Relaxed structures from a DFT study of anatase TiO2 with 2 La for Ti and 1 O vacancy in 8 formula units; lowest arrangement found, stress-free

They can include metastable forms, forms that only their symmetry keeps from distorting, and reference structures, such as a clean host or a free molecule. Many lattices were held, and may come from another functional. Learned potentials proposed many of the starting structures, and made any amorphous part.

A crystal, started in the anatase structure (2 La, 15 O and 6 Ti atoms), loosely relaxed in PBEsol with the lattice free:
23
Lattice="3.7666 3.6929 -0.2799 3.8051 -3.7332 0.3266 -0.0529 0.7572 -10.8923" pbc="T T T"
O 3.855 -0.869 -10.332
O 3.826 1.582 -9.107
O 3.7 -3.016 -8.77
Ti 3.614 3.112 -8.088
La 3.599 -0.649 -8.017
O 5.736 -0.869 -7.087
O 1.467 -0.524 -6.848
O 3.831 1.095 -6.226
O 3.348 -2.314 -6.138
Ti 5.477 1.573 -5.605
La 1.671 1.494 -5.479
O 5.66 0.262 -4.23
O 1.758 -0.708 -4.122
O 2.132 1.762 -3.111
Ti 5.756 -0.197 -2.435
Ti 1.974 0.086 -2.423
O 3.82 -0.23 -2.159
O 3.84 -3.492 -1.865
O 5.68 0.373 -0.599
O 1.891 -0.011 -0.531
O 3.549 2.054 -0.517
Ti 3.816 0.389 -0.118
Ti 3.818 -3.435 0.183

A crystal, started in the anatase structure (2 La, 15 O and 6 Ti atoms), relaxed in PBEsol with the lattice free:
23
Lattice="3.7917 3.5563 -0.327 4.1408 -3.9056 -0.3609 0.8595 -0.0429 -10.8161" pbc="T T T"
La 1.448 -0.077 -10.714
O 5.177 -1.722 -10.371
O 5.77 1.182 -10.448
O 8.004 -0.704 -9.352
O 3.181 0.167 -8.931
La 3.709 -2.055 -8.481
Ti 3.646 1.673 -8.084
O 6.419 -1.968 -7.234
O 5.255 1.399 -7.237
O 3.98 -2.113 -5.972
Ti 6.103 1.544 -5.562
Ti 5.77 -2.172 -5.537
O 5.869 -0.279 -5.149
O 1.964 -0.145 -4.958
O 2.323 1.742 -3.397
O 2.456 -1.952 -3.304
Ti 6.496 -0.304 -3.179
Ti 2.556 -0.087 -2.84
O 4.349 -0.111 -2.724
O 0.34 0.095 -2.348
O 6.288 -0.598 -1.342
O 2.651 -0.014 -0.999
Ti 4.535 -0.233 -0.643

A crystal, started in the anatase structure (2 La, 15 O and 6 Ti atoms), relaxed in r2SCAN+rVV10 with the lattice free:
23
Lattice="3.7826 3.5591 -0.3284 4.133 -3.9108 -0.3598 0.8543 -0.0397 -10.8603" pbc="T T T"
La 1.451 -0.08 -10.759
O 5.778 1.172 -10.502
O 5.174 -1.715 -10.412
O 7.992 -0.713 -9.378
O 3.172 0.176 -8.959
La 3.722 -2.051 -8.494
Ti 3.618 1.68 -8.106
O 6.359 -1.954 -7.275
O 5.219 1.389 -7.247
O 3.96 -2.121 -5.965
Ti 5.754 -2.169 -5.555
Ti 6.066 1.547 -5.572
O 5.847 -0.281 -5.161
O 1.959 -0.141 -4.988
O 2.344 1.746 -3.427
O 2.427 -1.95 -3.311
Ti 6.483 -0.306 -3.196
Ti 2.549 -0.083 -2.853
O 4.344 -0.134 -2.744
O 0.347 0.117 -2.378
O 6.283 -0.622 -1.36
O 2.658 0.006 -1.012
Ti 4.538 -0.241 -0.649

A crystal, started in the anatase structure (2 La, 15 O and 6 Ti atoms), relaxed in LDA with the lattice free:
23
Lattice="3.7305 3.5268 -0.3182 4.0734 -3.8725 -0.3488 0.8231 -0.0391 -10.746" pbc="T T T"
La 1.412 -0.073 -10.643
O 5.683 1.173 -10.375
O 5.09 -1.705 -10.273
O 7.851 -0.69 -9.288
O 3.111 0.166 -8.879
La 3.647 -2.029 -8.392
Ti 3.55 1.668 -8.04
O 6.25 -1.942 -7.192
O 5.139 1.391 -7.185
O 3.877 -2.102 -5.907
Ti 5.654 -2.149 -5.487
Ti 5.952 1.535 -5.502
O 5.71 -0.273 -5.088
O 1.879 -0.144 -4.91
O 2.348 1.739 -3.404
O 2.428 -1.928 -3.272
Ti 6.385 -0.3 -3.151
Ti 2.5 -0.077 -2.815
O 4.303 -0.1 -2.692
O 0.368 0.13 -2.345
O 6.202 -0.657 -1.336
O 2.623 -0.024 -0.985
Ti 4.482 -0.239 -0.626
